Relaxed point defects in Se2O5 (P21/c)

Each is one defect in a periodic cell, named by the atoms that it adds and removes. Nearby atoms may have rearranged, and its site needn't be the most stable one. Unless it was free, the lattice is the bulk crystal's, which may come from another functional.

Ge in place of one Se atom (GeO80Se31, charge +3, atomic moments summing to 0.9 μB), loosely relaxed in r2SCAN+rVV10:
112
Lattice="8.9885 -6.9557 -0.0303 8.9885 6.9557 -0.0303 -0.5154 0 13.5801" pbc="T T T"
O 14.466 1.496 0.442
O 9.935 1.044 0.498
O 5.459 1.515 0.514
O 10.803 -5.458 0.733
O 9.461 -5.18 1.082
O 11.623 -4.515 1.165
Se 8.307 -1.746 1.738
O 12.329 2.759 1.667
Se 3.748 -2.303 1.804
O 9.909 -1.778 1.783
O 14.381 -1.756 1.834
Se 4.482 1.399 1.788
Se 8.971 1.364 1.752
Se 13.57 1.586 1.781
O 8.06 2.689 1.754
O 5.345 -2.334 1.882
Se 12.79 -1.566 1.879
Se 7.903 5.345 1.903
O 7.831 0.031 1.993
O 16.424 0.041 2.023
O 12.472 0.263 1.997
O 3.712 0.026 2.128
O 9.563 5.881 2.16
Ge 9.102 -6.27 2.598
O 4.733 2.449 2.987
O 14.502 1.784 3.112
O 9.961 1.268 3.155
O 7.814 -2.203 3.543
O 1.691 1.215 3.495
O 3.148 -2.261 3.589
O 7.532 4.833 3.646
O 12.342 -1.776 3.704
O 8.362 -5.38 4.049
O 10.054 -3.374 4.512
O 9.717 3.524 4.543
Se 9.898 -5.144 4.889
Se 8.805 -2.174 4.941
O 4.847 -0.514 4.918
O 7.771 1.611 4.863
Se 9.368 1.682 4.936
O 5.314 -3.128 4.98
Se 4.07 -1.916 5.013
Se 8.659 4.805 4.988
O 9.539 6.153 4.976
O 9.642 -0.812 5.114
O 12.406 1.834 5.075
O 5.312 3.836 5.089
Se 13.274 -1.709 5.155
O 14.328 -0.493 5.185
Se 13.984 2.023 5.228
O 3.216 2.119 5.541
Se 4.821 2.126 5.489
O 7.87 -2.71 6.141
O 3.042 -2.2 6.234
O 12.181 -1.913 6.327
O 7.746 4.466 6.271
O 9.605 2.472 7.248
O 5.155 2.492 7.342
O 14.09 2.484 7.263
O 9.744 -4.325 7.361
O 7.748 -6.117 8.082
O 3.138 0.75 8.149
O 12.106 0.742 8.134
O 7.644 0.8 8.265
Se 8.686 -4.856 8.445
O 5.015 -1.625 8.475
Se 13.067 2.004 8.484
Se 8.632 2.059 8.48
Se 3.424 -1.723 8.575
Se 7.977 -1.725 8.593
O 9.57 -1.581 8.605
O 14.025 -1.528 8.65
Se 4.035 2.021 8.563
Se 12.43 -1.576 8.683
Se 7.998 5.222 8.657
O 9.597 5.303 8.655
O 7.675 -3.588 9.031
O 12.119 -3.62 9.001
O 12.107 3.318 8.966
O 7.628 3.382 8.978
O 14.165 1.658 9.728
O 9.705 -5.245 9.827
O 5.179 1.678 9.767
O 9.705 1.853 9.816
O 7.458 -1.328 10.346
O 3.035 -1.301 10.379
O 7.513 5.613 10.441
O 11.995 -1.292 10.468
O 7.545 -5.334 11.516
O 5.041 -2.844 11.478
O 9.641 -0.19 11.506
Se 9.147 -5.31 11.569
O 9.434 -2.816 11.627
Se 9.208 1.648 11.638
Se 13.731 1.645 11.642
O 7.606 1.673 11.609
O 12.132 1.678 11.637
Se 4.088 -1.563 11.718
Se 8.529 -1.482 11.706
O 0.664 -0.182 11.729
O 5.191 -0.214 11.676
O 14.174 -0.191 11.671
O 3.147 1.607 11.689
Se 4.749 1.581 11.664
O 4.944 4.122 11.749
Se 13.056 -1.489 11.83
O 9.464 4.133 11.762
Se 8.544 5.455 11.824
O 3.16 -1.478 13.036
O 7.559 -1.264 12.987
O 12.068 -1.268 13.102
O 7.574 5.705 13.096

Mn in place of one Se atom (MnO80Se31, charge +1), loosely relaxed in r2SCAN+rVV10:
112
Lattice="8.9885 -6.9557 -0.0303 8.9885 6.9557 -0.0303 -0.5154 0 13.5801" pbc="T T T"
O 9.838 -5.971 0.544
O 5.381 1.103 0.486
O 14.484 1.088 0.472
O 9.898 1.159 0.477
O 8.094 -4.323 1.565
O 12.408 -4.236 1.594
O 12.539 2.733 1.595
Se 4.39 1.431 1.724
Se 13.487 1.431 1.705
Se 8.944 1.459 1.745
O 7.945 2.745 1.69
Mn 8.956 -5.625 1.812
O 9.823 -1.767 1.836
Se 8.224 -1.662 1.812
Se 12.747 -1.711 1.819
O 14.346 -1.815 1.856
Se 3.755 -1.723 1.858
O 5.357 -1.739 1.904
O 9.821 5.034 1.872
Se 8.221 5.066 1.851
O 3.317 0.118 2.07
O 12.404 0.135 2.064
O 16.908 0.074 2.072
O 7.846 0.158 2.07
O 9.958 -5.437 3.089
O 5.436 1.475 3.092
O 9.994 1.491 3.092
O 14.531 1.488 3.076
O 7.736 -2.022 3.629
O 12.222 -1.993 3.625
O 7.719 4.888 3.634
O 3.242 -2.003 3.663
O 9.848 -3.353 4.696
O 5.367 -3.347 4.672
O 5.345 3.602 4.661
O 9.868 3.607 4.674
O 12.375 1.704 4.818
O 3.348 1.714 4.891
O 7.887 1.702 4.88
Se 4.95 1.77 4.91
Se 9.485 1.77 4.936
Se 13.974 1.771 4.891
O 7.901 -5.23 5.003
Se 4.291 -2.044 5.034
Se 8.761 -2.015 5.01
Se 13.272 -2.039 4.993
Se 8.782 4.9 5.016
Se 9.492 -5.116 5.101
O 5.234 -0.739 5.132
O 9.736 -0.735 5.08
O 14.232 -0.746 5.085
O 9.695 6.227 5.056
O 12.291 -2.374 6.237
O 7.788 4.566 6.246
O 3.306 -2.391 6.271
O 7.789 -2.351 6.256
O 9.656 -4.445 7.23
O 14.148 2.399 7.239
O 5.165 2.4 7.267
O 9.642 2.399 7.255
O 7.757 -6.195 8.224
O 3.231 0.748 8.389
O 7.721 0.739 8.387
O 12.22 0.742 8.366
Se 8.645 -4.873 8.456
Se 4.182 2.047 8.507
Se 8.671 2.043 8.505
Se 13.167 2.044 8.481
Se 12.49 -1.759 8.621
Se 7.972 5.18 8.632
Se 3.499 -1.766 8.651
O 5.1 -1.704 8.686
Se 7.969 -1.685 8.658
O 14.09 -1.7 8.653
O 9.568 -1.639 8.688
O 9.572 5.249 8.654
O 12.104 -3.603 8.847
O 7.612 -3.598 8.895
O 7.598 3.338 8.882
O 12.101 3.346 8.854
O 9.751 -5.008 9.783
O 14.229 1.982 9.838
O 5.233 1.987 9.873
O 9.74 1.975 9.852
O 11.981 -1.478 10.432
O 7.464 -1.433 10.448
O 7.476 5.501 10.443
O 2.986 -1.486 10.457
O 0.65 -0.137 11.448
O 14.115 -0.135 11.431
O 5.101 -0.129 11.463
O 9.614 -0.13 11.467
Se 9.246 -5.262 11.575
O 7.645 -5.209 11.583
O 3.11 1.771 11.63
O 7.628 1.779 11.624
O 12.129 1.765 11.637
Se 4.712 1.709 11.679
Se 9.229 1.72 11.666
Se 13.73 1.704 11.653
Se 4.035 -1.439 11.825
Se 8.528 -1.418 11.817
Se 13.036 -1.433 11.796
Se 8.544 5.528 11.795
O 4.99 -2.735 11.93
O 9.439 -2.743 11.908
O 13.98 -2.738 11.901
O 9.477 4.216 11.885
O 12.059 -1.079 13.039
O 3.051 -1.097 13.066
O 7.543 -1.06 13.056
O 7.613 5.9 13.069

Mn in place of one Se atom (MnO80Se31, charge -1, atomic moments summing to 1.9 μB), loosely relaxed in r2SCAN+rVV10:
112
Lattice="8.9885 -6.9557 -0.0303 8.9885 6.9557 -0.0303 -0.5154 0 13.5801" pbc="T T T"
O 9.981 -5.433 0.364
O 14.372 1.141 0.449
O 5.406 1.125 0.506
O 9.889 1.219 0.515
Mn 8.884 -5.398 1.701
O 7.934 -4.123 1.727
O 16.867 0.126 1.708
Se 13.424 1.452 1.721
O 3.526 2.778 1.72
O 12.5 2.775 1.7
Se 12.712 -1.68 1.843
Se 4.44 1.45 1.762
Se 8.916 1.491 1.776
O 7.971 2.8 1.779
O 9.858 5.268 1.764
Se 8.249 5.352 1.759
Se 3.722 -1.68 1.874
O 5.324 -1.721 1.932
Se 8.215 -1.657 1.892
O 9.82 -1.711 1.909
O 14.313 -1.727 1.868
O 7.816 0.183 2.03
O 12.322 0.163 2.042
O 3.324 0.166 2.06
O 9.94 -5.494 3.081
O 5.489 1.418 3.129
O 14.502 1.421 3.068
O 9.952 1.425 3.153
O 3.208 -1.951 3.68
O 7.728 -1.87 3.702
O 12.22 -1.939 3.657
O 7.775 5.182 3.69
O 5.344 -3.35 4.597
O 9.832 -3.327 4.557
O 5.358 3.612 4.622
O 9.803 3.618 4.624
O 7.889 -5.323 4.803
Se 9.497 -5.245 4.812
O 3.392 1.697 4.898
O 7.844 1.709 4.921
O 12.407 1.665 4.851
Se 4.991 1.766 4.929
Se 14.007 1.756 4.879
Se 4.277 -2.062 5.032
Se 13.285 -2.047 5.01
Se 9.444 1.796 4.959
Se 8.798 4.979 5.024
Se 8.803 -2.058 5.052
O 5.214 -0.758 5.18
O 0.845 -0.748 5.246
O 14.231 -0.749 5.158
O 9.724 -0.749 5.271
O 12.301 -2.43 6.237
O 3.309 -2.459 6.267
O 7.795 -2.474 6.254
O 7.809 4.629 6.271
O 9.707 -4.586 7.199
O 14.154 2.433 7.229
O 5.177 2.466 7.275
O 9.623 2.453 7.266
O 16.719 0.671 8.037
O 3.291 0.739 8.341
O 12.226 0.754 8.314
Se 8.793 -5.078 8.45
O 7.672 0.804 8.351
Se 13.175 2.05 8.462
Se 4.198 2.061 8.503
Se 8.613 2.103 8.496
Se 8.03 5.373 8.539
O 9.629 5.405 8.527
Se 8.005 -1.954 8.636
Se 3.497 -1.759 8.636
Se 12.448 -1.768 8.6
O 14.047 -1.686 8.643
O 9.602 -1.795 8.657
O 5.097 -1.701 8.669
O 7.685 -3.749 8.867
O 12.098 -3.617 8.882
O 12.119 3.349 8.887
O 7.67 3.445 8.953
O 9.655 -5.384 9.795
O 9.715 1.894 9.832
O 14.244 1.934 9.814
O 5.25 1.98 9.867
O 2.991 -1.425 10.437
O 11.937 -1.43 10.402
O 7.586 5.773 10.366
O 7.497 -1.61 10.464
O 14.105 -0.166 11.443
O 5.154 -0.156 11.464
O 9.584 -0.189 11.455
O 3.146 1.716 11.645
O 7.606 1.731 11.6
Se 9.209 1.665 11.615
O 12.128 1.741 11.582
Se 13.729 1.679 11.625
O 9.475 4.144 11.57
Se 4.747 1.689 11.673
O 4.983 -2.777 11.823
O 13.908 -2.776 11.809
Se 4.064 -1.452 11.79
Se 8.528 -1.5 11.833
Se 12.995 -1.448 11.763
Se 8.529 5.443 11.762
O 7.598 -5.274 11.992
O 9.498 -2.78 11.99
O 0.65 -0.218 11.963
Se 9.203 -5.329 12.128
O 12.041 -1.104 13.026
O 7.452 5.443 12.978
O 3.117 -1.14 13.064
O 7.543 -1.134 13.069

Mn in place of one Se atom (MnO80Se31, charge -3, atomic moments summing to 1.9 μB), loosely relaxed in r2SCAN+rVV10:
112
Lattice="8.9885 -6.9557 -0.0303 8.9885 6.9557 -0.0303 -0.5154 0 13.5801" pbc="T T T"
O 9.942 -5.501 0.394
O 13.941 0.923 0.466
O 5.37 1.176 0.465
O 9.958 1.193 0.55
O 13.354 3.385 0.838
O 12.446 -4.075 1.347
Se 4.047 -2.004 1.509
Mn 8.827 -5.416 1.725
O 7.914 -4.114 1.719
Se 4.271 1.501 1.656
Se 12.949 1.579 1.714
O 8.036 2.818 1.732
O 14.388 -1.889 1.819
O 5.548 -1.491 1.85
O 16.776 0.146 1.754
Se 8.952 1.493 1.787
O 9.805 5.318 1.773
Se 8.197 5.357 1.771
Se 8.213 -1.658 1.877
O 9.816 -1.721 1.906
Se 12.782 -1.749 1.881
O 7.844 0.218 2.074
O 3.297 0.284 2.093
O 12.509 -0.071 2.404
O 14.269 1.835 2.867
O 5.405 1.752 3.01
O 9.918 -5.484 3.068
O 10.019 1.488 3.147
O 3.362 -2.529 3.535
O 12.31 -2.315 3.709
O 7.722 -1.894 3.679
O 7.752 5.191 3.705
O 9.839 -3.336 4.544
O 9.803 3.648 4.606
Se 14.019 1.755 4.728
O 7.913 -5.341 4.82
Se 9.52 -5.248 4.811
Se 4.995 1.736 4.793
O 12.411 1.73 4.846
O 5.492 -3.411 4.908
Se 4.229 -2.197 4.916
O 5.051 -0.805 4.947
O 7.906 1.694 4.914
O 3.39 1.781 4.859
O 5.496 3.577 4.895
Se 8.837 -2.039 5.004
Se 9.503 1.827 4.961
Se 8.815 5.014 5.01
Se 13.313 -2.131 5.062
O 14.176 -0.77 5.114
O 9.783 -0.735 5.133
O 0.888 -0.726 5.167
O 3.274 -2.466 6.216
O 7.854 -2.388 6.244
O 12.325 -2.415 6.329
O 7.862 4.705 6.289
O 9.693 -4.576 7.189
O 14.208 2.17 7.29
O 5.191 2.355 7.322
O 9.611 2.506 7.267
O 16.731 0.677 8.055
O 7.696 0.835 8.375
Se 8.791 -5.05 8.457
Se 3.529 -1.935 8.506
O 5.132 -1.811 8.539
O 3.29 0.722 8.502
O 12.233 0.669 8.481
Se 8.61 2.155 8.506
Se 7.984 -1.932 8.608
Se 12.493 -1.77 8.603
Se 13.299 1.897 8.6
Se 4.219 2.036 8.572
Se 8.01 5.442 8.566
O 9.608 5.461 8.585
O 9.582 -1.778 8.665
O 14.095 -1.703 8.672
O 7.662 -3.725 8.839
O 12.161 3.27 8.78
O 12.114 -3.601 8.862
O 7.665 3.485 8.968
O 9.642 -5.324 9.807
O 9.719 1.966 9.843
O 14.193 1.906 9.988
O 5.225 2.068 9.959
O 3.041 -1.521 10.383
O 7.455 -1.545 10.426
O 11.956 -1.44 10.444
O 7.55 5.811 10.396
O 9.569 -0.161 11.393
O 5.134 -0.109 11.431
O 7.601 1.745 11.604
Se 9.206 1.688 11.616
O 9.425 4.166 11.619
Se 4.106 -1.471 11.705
O 13.969 -0.137 11.735
O 3.105 1.732 11.725
O 5.094 -2.737 11.781
Se 8.494 -1.456 11.791
Se 4.707 1.699 11.8
Se 8.502 5.48 11.79
O 9.422 -2.766 11.925
O 13.887 -2.753 11.919
Se 12.887 -1.488 11.874
O 0.644 -0.199 11.944
O 11.968 1.789 11.862
O 7.559 -5.287 12.048
Se 9.163 -5.318 12.191
Se 13.537 1.628 12.17
O 3.146 -1.171 12.997
O 7.545 -1.059 13.044
O 7.423 5.529 13.003
O 11.818 -1.273 13.071

Mn in place of one Se atom (MnO80Se31, charge -2, atomic moments summing to 1 μB), loosely relaxed in r2SCAN+rVV10:
112
Lattice="8.9885 -6.9557 -0.0303 8.9885 6.9557 -0.0303 -0.5154 0 13.5801" pbc="T T T"
O 8.745 -6.161 0.128
O 14.479 1.039 0.444
O 5.363 1.146 0.432
O 9.947 1.683 0.369
O 8.122 -3.927 1.412
Se 8.379 -2.014 1.418
O 9.985 -1.89 1.488
O 12.516 -4.135 1.637
O 7.905 0.292 1.554
Se 8.784 1.666 1.579
O 12.64 2.793 1.57
Se 9.398 -5.099 1.683
Se 13.519 1.448 1.687
Se 4.438 1.486 1.712
O 7.916 3.022 1.691
Se 12.76 -1.666 1.845
Se 3.701 -1.64 1.794
O 5.301 -1.644 1.807
O 9.891 5.421 1.763
O 14.36 -1.719 1.895
Se 8.344 5.842 1.89
O 3.289 0.228 2.031
O 12.384 0.196 2.033
O 8.518 -6.333 2.594
O 9.887 1.513 2.953
O 14.595 1.471 3.035
O 5.506 1.455 3.053
O 9.931 -4.393 3.289
O 3.23 -1.957 3.602
O 7.82 5.341 3.601
O 12.25 -1.926 3.666
O 8.004 -1.918 3.752
O 9.822 3.723 4.416
O 5.397 -3.277 4.569
O 5.431 3.657 4.587
O 7.851 1.77 4.749
Se 9.457 1.799 4.739
O 12.462 1.724 4.755
Se 14.058 1.828 4.839
O 3.447 1.774 4.871
Se 5.047 1.808 4.886
Se 8.907 5.056 4.941
O 7.86 -4.906 5.023
Se 9.472 -4.812 4.996
Se 4.292 -2.009 4.96
Se 13.373 -1.992 4.976
O 14.311 -0.683 5.041
O 5.193 -0.678 5.062
Se 8.734 -1.752 5.203
O 0.904 -0.645 5.198
O 9.734 -0.461 5.342
O 9.856 -3.057 5.493
O 7.879 4.647 6.13
O 3.337 -2.412 6.203
O 12.443 -2.345 6.251
O 7.609 -1.868 6.405
O 9.709 2.218 7.155
O 14.051 2.342 7.239
O 5.204 2.451 7.214
O 9.718 -5.025 7.573
O 7.658 0.629 8.137
O 3.359 0.688 8.28
O 12.137 0.691 8.393
Se 8.684 1.859 8.372
Se 4.255 2.015 8.454
Se 13.059 2.009 8.475
Se 7.933 -1.943 8.619
Se 3.425 -1.799 8.605
Se 12.415 -1.821 8.589
O 7.622 3.224 8.624
Se 7.991 5.057 8.558
O 9.595 5.16 8.588
O 7.556 -3.715 8.652
O 9.546 -1.873 8.666
O 5.025 -1.796 8.681
O 14.008 -1.678 8.657
Se 8.714 -5.083 8.84
O 12.13 -3.68 8.833
O 11.986 3.318 8.828
O 16.666 0.618 8.856
O 9.579 1.694 9.783
O 5.308 1.918 9.808
O 14.107 1.989 9.851
O 9.493 -4.799 10.275
O 11.897 -1.53 10.418
O 2.897 -1.403 10.39
O 7.452 5.151 10.36
O 7.55 -1.687 10.614
O 14.084 -0.205 11.405
O 0.206 -0.164 11.535
O 5.11 -0.232 11.464
O 3.158 1.701 11.544
Se 4.752 1.645 11.628
O 12.012 1.605 11.619
Se 13.613 1.64 11.639
O 7.335 -4.803 11.718
Se 13.016 -1.522 11.733
O 9.622 4.128 11.685
Se 8.731 -1.859 11.816
Se 3.916 -1.436 11.781
Se 9.129 1.546 11.837
O 7.527 1.657 11.795
O 4.952 4.116 11.769
Se 8.463 5.259 11.758
O 4.735 -2.818 11.928
O 9.501 -0.274 11.896
Mn 8.699 -5.479 12.2
O 9.79 -4.471 12.804
O 12.072 -1.239 13.02
O 2.945 -1.003 13.005
O 7.414 5.19 12.979
O 7.568 -1.832 13.116

Mn in place of one Se atom (MnO80Se31, atomic moments summing to 1 μB), loosely relaxed in r2SCAN+rVV10:
112
Lattice="8.9885 -6.9557 -0.0303 8.9885 6.9557 -0.0303 -0.5154 0 13.5801" pbc="T T T"
O 9.842 -5.874 0.487
O 5.397 1.083 0.484
O 9.894 1.13 0.488
O 14.423 1.103 0.453
O 3.472 2.733 1.621
O 12.497 2.74 1.603
Mn 8.922 -5.537 1.739
O 8.04 -4.221 1.676
Se 4.418 1.428 1.728
Se 8.919 1.441 1.742
Se 13.444 1.437 1.702
O 7.959 2.736 1.695
Se 8.231 -1.701 1.837
Se 12.737 -1.71 1.832
O 5.333 -1.755 1.899
O 9.834 -1.76 1.861
O 14.337 -1.781 1.865
Se 3.731 -1.714 1.862
Se 8.23 5.249 1.858
O 9.835 5.167 1.874
O 16.861 0.083 1.968
O 3.331 0.133 2.079
O 7.839 0.127 2.056
O 12.368 0.137 2.056
O 9.971 -5.454 3.107
O 9.981 1.436 3.101
O 5.473 1.465 3.09
O 14.51 1.477 3.056
O 7.734 -2.007 3.642
O 12.226 -1.986 3.639
O 3.229 -1.994 3.673
O 7.727 5.004 3.692
O 9.862 -3.359 4.62
O 9.841 3.586 4.626
O 5.369 -3.346 4.651
O 5.362 3.606 4.656
O 7.898 -5.285 4.838
O 12.392 1.697 4.825
Se 9.506 -5.232 4.851
O 3.378 1.705 4.877
O 7.864 1.68 4.865
Se 9.464 1.747 4.897
Se 4.978 1.765 4.9
Se 13.993 1.767 4.869
Se 4.291 -2.051 5.031
Se 8.799 -2.064 5.005
Se 13.284 -2.045 5.001
Se 8.796 4.9 5.031
O 9.732 -0.75 5.111
O 5.23 -0.744 5.146
O 14.231 -0.744 5.116
O 9.767 6.182 5.166
O 7.817 -2.407 6.248
O 12.305 -2.398 6.243
O 3.318 -2.414 6.275
O 7.824 4.542 6.281
O 14.155 2.412 7.239
O 9.671 -4.471 7.274
O 5.165 2.408 7.275
O 9.651 2.398 7.271
O 7.745 -6.188 8.329
O 3.242 0.745 8.397
O 12.23 0.745 8.356
O 7.704 0.768 8.406
Se 8.689 -4.888 8.481
Se 4.185 2.049 8.514
Se 13.172 2.049 8.476
Se 8.663 2.06 8.508
Se 3.493 -1.769 8.647
Se 7.991 -1.76 8.619
Se 12.482 -1.764 8.613
Se 7.999 5.207 8.618
O 5.094 -1.707 8.689
O 9.59 -1.674 8.657
O 14.083 -1.701 8.653
O 9.6 5.263 8.657
O 7.634 -3.592 8.93
O 12.104 -3.605 8.862
O 12.098 3.346 8.856
O 7.607 3.376 8.884
O 9.751 -5.021 9.846
O 14.226 1.989 9.839
O 5.235 1.99 9.881
O 9.717 2.002 9.875
O 11.965 -1.469 10.423
O 7.468 -1.431 10.421
O 7.489 5.537 10.434
O 2.974 -1.48 10.456
O 14.098 -0.132 11.422
O 0.639 -0.123 11.527
O 5.098 -0.132 11.46
O 9.598 -0.117 11.465
O 7.635 -5.187 11.608
Se 9.239 -5.239 11.637
Se 13.716 1.707 11.65
O 3.118 1.771 11.649
O 7.609 1.779 11.645
O 12.115 1.767 11.618
Se 4.719 1.709 11.689
Se 9.211 1.724 11.68
Se 4.027 -1.436 11.821
Se 8.516 -1.423 11.787
Se 13.021 -1.432 11.785
Se 8.521 5.54 11.809
O 4.974 -2.738 11.922
O 9.463 -2.727 11.863
O 13.965 -2.738 11.882
O 9.454 4.229 11.909
O 7.536 -1.103 13.037
O 12.05 -1.084 13.033
O 3.049 -1.093 13.066
O 7.545 5.889 13.056

Mn in place of one Se atom (MnO80Se31, charge +2, atomic moments summing to 1.1 μB), loosely relaxed in r2SCAN+rVV10:
112
Lattice="8.9885 -6.9557 -0.0303 8.9885 6.9557 -0.0303 -0.5154 0 13.5801" pbc="T T T"
O 9.907 -5.514 0.118
O 14.371 1.064 0.441
O 5.429 1.068 0.476
O 9.899 1.091 0.471
O 7.804 -4.104 1.2
Se 8.866 -5.293 1.447
O 12.472 2.746 1.594
O 3.517 2.767 1.563
O 7.988 2.795 1.586
Se 13.415 1.44 1.697
Se 4.448 1.457 1.706
Se 8.934 1.488 1.711
O 9.911 5.156 1.749
Se 8.318 5.257 1.722
O 9.801 -1.761 1.818
Se 3.762 -1.677 1.847
Se 12.761 -1.699 1.842
Se 8.204 -1.641 1.819
O 5.364 -1.726 1.876
O 14.363 -1.748 1.872
O 17.013 0.283 1.877
O 12.348 0.135 2.079
O 3.349 0.169 2.084
O 7.849 0.19 2.077
O 9.965 -4.984 2.708
O 14.497 1.501 3.042
O 5.503 1.522 3.069
O 9.985 1.531 3.071
O 7.799 5.052 3.51
O 3.248 -1.995 3.632
O 12.253 -2.015 3.643
O 7.775 -2.006 3.721
O 9.887 3.697 4.61
O 7.947 -5.148 4.703
Se 9.541 -5.08 4.668
O 5.374 -3.323 4.67
O 5.422 3.644 4.693
O 9.928 -3.275 4.832
O 12.371 1.728 4.805
O 3.396 1.775 4.825
O 7.878 1.805 4.847
O 0.824 -0.618 4.898
Se 4.998 1.805 4.876
Se 13.97 1.789 4.85
Se 9.477 1.866 4.88
Se 8.847 5.042 4.905
Se 4.299 -2.017 5.01
Se 13.329 -2.009 5
O 14.265 -0.696 5.047
Se 8.805 -1.962 5.065
O 5.243 -0.711 5.082
O 9.742 -0.661 5.195
O 7.88 4.781 6.17
O 3.311 -2.347 6.253
O 7.808 -2.321 6.32
O 12.358 -2.332 6.259
O 5.171 2.335 7.29
O 9.629 2.315 7.305
O 14.1 2.335 7.269
O 9.764 -4.943 7.453
O 7.664 0.639 8.379
Se 7.994 -1.948 8.506
O 3.254 0.704 8.526
O 12.196 0.709 8.502
Se 8.647 1.909 8.528
Se 4.201 2.013 8.543
Se 13.127 2.029 8.524
O 7.564 -3.728 8.566
O 9.588 -1.864 8.592
Se 8.734 -5.019 8.683
Se 3.485 -1.79 8.671
O 5.088 -1.777 8.74
Se 12.517 -1.815 8.651
O 14.119 -1.76 8.698
Se 8.044 5.121 8.711
O 9.641 5.224 8.713
O 12.083 -3.638 8.806
O 12.026 3.335 8.826
O 16.76 0.655 8.866
O 7.687 3.251 9.013
O 9.717 1.669 9.889
O 5.227 2.05 9.926
O 14.163 2.072 9.91
O 9.551 -4.577 10.146
O 2.93 -1.474 10.449
O 11.993 -1.573 10.458
O 7.52 5.412 10.476
O 7.484 -2.024 10.564
O 5.058 -0.127 11.439
O 14.069 -0.107 11.414
O 0.485 0.122 11.452
O 9.572 -0.584 11.592
O 7.634 1.526 11.648
O 12.016 1.73 11.633
Se 9.226 1.405 11.668
Se 4.694 1.729 11.724
Se 13.616 1.72 11.692
O 3.092 1.826 11.689
O 7.466 -5.107 11.807
Se 13.065 -1.453 11.813
Se 3.968 -1.404 11.835
Se 8.615 5.646 11.808
Mn 9.07 -5.054 11.864
Se 8.41 -1.786 11.921
O 9.605 4.384 11.934
O 4.867 -2.733 11.992
O 5.072 4.238 11.958
O 9.297 -3.165 12.326
O 12.059 -1.137 13.046
O 7.598 5.982 13.041
O 7.437 -1.309 13.142
O 2.985 -0.995 13.058

C in place of one O atom (CO79Se32, charge -2), loosely relaxed in r2SCAN+rVV10:
112
Lattice="8.9885 -6.9557 -0.0303 8.9885 6.9557 -0.0303 -0.5154 0 13.5801" pbc="T T T"
O 13.997 2.165 0.203
O 9.742 1.261 0.454
O 5.677 0.915 0.571
Se 7.318 -5.694 1.01
Se 12.826 -1.359 1.173
O 14.432 -1.246 1.254
O 12.202 0.379 1.329
C 10.41 -4.773 1.379
Se 13.219 1.803 1.581
O 4.096 2.9 1.563
O 7.784 -4.319 1.721
O 17.591 0.133 1.722
Se 8.808 1.521 1.748
O 7.786 2.767 1.742
O 9.773 -1.794 1.772
Se 8.174 -1.686 1.764
Se 4.741 1.442 1.783
O 9.886 4.858 1.806
Se 8.345 5.3 1.78
Se 3.714 -1.665 2.046
O 5.306 -1.858 2.054
O 7.85 0.135 2.121
O 3.497 0.295 2.111
O 12.155 2.942 2.062
O 10.587 -4.614 2.488
O 14.3 1.333 2.742
O 9.902 1.589 3.077
O 5.66 1.402 3.241
O 7.691 -1.986 3.596
O 12.397 -1.734 3.682
O 3.268 -1.818 3.871
O 7.886 5.327 3.885
O 9.828 -3.245 4.617
O 5.359 -3.41 4.703
O 3.416 1.722 4.821
O 5.381 3.637 4.781
O 9.881 3.714 4.77
Se 8.757 -1.954 4.939
O 12.382 1.567 4.885
O 7.869 1.836 4.926
Se 9.47 1.873 4.909
Se 13.273 -1.968 5.02
O 9.666 -0.624 5.014
Se 5.008 1.814 4.991
O 7.882 -5.225 5.071
Se 9.482 -5.076 5.108
Se 13.986 1.624 5.064
Se 4.391 -2.093 5.179
Se 8.889 5.077 5.189
O 5.319 -0.785 5.349
O 14.29 -0.767 5.442
O 0.932 -0.676 5.532
O 7.784 -2.292 6.199
O 12.277 -2.459 6.29
O 3.463 -2.529 6.441
O 7.904 4.66 6.461
O 9.944 -4.671 6.788
O 14.079 1.751 6.903
O 11.983 0.062 7.334
O 9.6 2.314 7.276
O 4.976 2.07 7.375
Se 12.524 1.585 7.778
O 8.276 -6.404 8.007
Se 12.433 -1.768 8.254
Se 9.212 -5.128 8.392
O 7.837 -3.884 8.446
O 14.026 -1.758 8.381
O 7.62 0.693 8.396
Se 8.014 -2.11 8.505
O 9.601 -1.844 8.533
Se 8.573 1.977 8.498
O 2.94 0.595 8.609
Se 3.95 1.878 8.617
Se 8.145 5.18 8.559
O 9.732 5.071 8.677
O 5.24 -1.054 8.775
O 11.968 -3.756 8.876
Se 3.799 -1.76 8.878
O 7.603 3.349 8.879
O 4.356 -3.441 9.241
O 13.299 1.047 9.262
O 9.705 1.866 9.807
O 5.086 1.868 9.944
O 11.998 -1.317 10.36
O 7.518 -1.901 10.477
Se 13.443 2.294 10.648
O 7.665 5.655 10.575
O 8.536 -5.294 10.652
O 3.117 -1.437 10.654
O 11.959 2.319 11.252
O 9.515 -0.284 11.37
O 7.604 1.721 11.545
O 13.976 -2.736 11.649
Se 13.102 -1.359 11.602
Se 9.198 1.577 11.616
O 5.193 -0.068 11.651
Se 8.477 -1.596 11.833
O 13.98 -0.002 11.77
O 3.098 1.743 11.84
Se 4.704 1.787 11.758
O 9.518 4.066 11.895
O 5.136 -2.679 12.037
Se 4.166 -1.386 12.013
Se 8.521 5.335 11.972
Se 9.134 -5.396 12.149
O 9.435 -2.848 12.198
O 0.587 -0.275 12.313
O 7.524 -5.516 12.906
O 11.942 -1.443 12.941
O 7.506 -1.078 13.038
O 7.416 5.309 13.206
O 3.165 -1.126 13.258
